Crystal record: HfTiBr3Cl3 (P31m)

This crystal was modelled from HfTiBr6 (P-31m; itself a constructed crystal) by making a 1 + 1 superlattice of Br and Cl (0001) planes.

VASP relaxed the cell in r2SCAN+D3(BJ), with PBE PAW potentials (Cl, Ti_sv, Br, Hf_pv), a 450 eV cutoff, Gaussian smearing of 0.1 eV. That geometry also served for the hybrid HSE06+D3(BJ) (VASP) and EV93 (VASP). A copy was also relaxed with rev-vdW-DF2 (VASP).

Computing times, on virtual CPUs of a shared Intel Xeon server
Method | k-points | One run
r2SCAN+D3(BJ) (VASP) | 7×7×7 | not given
r2SCAN+D3(BJ) (GPAW) | 7×7×7 | 4 min on 8 CPUs
rev-vdW-DF2 (VASP) | 7×7×7 | not given
EV93 (VASP) | 7×7×7 | not given
HSE06+D3(BJ) (VASP) | 6×6×6 | not given
PBEsol+DMFT (w2dynamics) | 6×6×6 | not given
One run is the wall time to compute the 8-atom cell from scratch, at fixed geometry with those k-points, plus any analysis of its bands, orbitals and charges, which differs between methods. HSE06+D3(BJ) (VASP) takes its exact exchange from every second k-point along each axis. DMFT's k-points and times are for primitive cells, which can have fewer atoms, and one run covers its bands and all the iterations of its loop.

r2SCAN+D3(BJ) tends to overstate a metal's moments. r2SCAN+D3(BJ) often misses the gap of magnetic compounds like this one. The formation energy's elemental references include the Br2 molecule. EV93 is Engel and Vosko's GGA, whose exchange was fitted to atoms' potentials and not to energies. The density of states is a broadened average over interpolated bands, and can be 20% or more from the value at the Fermi level itself. The spins were started parallel, and another order may lie lower. The k-mesh alone can make changes of about 3% in the density of states, so its trend here is hardly resolved. A review of the runs doubts the spin moment per atom from rev-vdW-DF2 (VASP), EV93 (VASP) and r2SCAN+D3(BJ) (VASP), as the k-mesh, or the interpolation on it, may be too coarse.

Trigonal, P31m (No. 157), with a = 6.520 Å, c = 5.957 Å
Ti 1a (0, 0, 0.503)
Cl 3c (0, 0.6962, 0.747)
Br 3c (0, 0.3262, 0.254)
Hf 1a (0, 0, 0.996)

Property | Method and value
Formation energy (eV/atom) | r2SCAN+D3(BJ) gives −1.857, rev-vdW-DF2 gives −1.720
Spin moment per atom (μB) | r2SCAN+D3(BJ) gives 0.07, rev-vdW-DF2 gives 0.07, HSE06+D3(BJ) gives 0.00, EV93 gives 0.07
Volume per atom (Å³) | r2SCAN+D3(BJ) gives 27.41, rev-vdW-DF2 gives 27.20
Density of states within 0.4 eV of E_F (states/eV per atom) | r2SCAN+D3(BJ) gives 0.41, rev-vdW-DF2 gives 0.51, EV93 gives 0.45

It has no band gap in r2SCAN+D3(BJ), and the states at the Fermi level are mainly Ti d. Dynamical mean-field theory (PBEsol+DMFT in w2dynamics; U = 4.6 eV and J = 0.57 eV on Ti d; a static U of 3 eV on Br p and 4 eV on Cl p) describes the paramagnet at 600 K. Such results depend on U and J, and some true Mott insulators stay metals. The paramagnet is a bad metal, in which d electrons of Ti scatter too strongly to form quasiparticles, so it has no mass enhancement. It has unscreened d moments of up to 1.5 μB.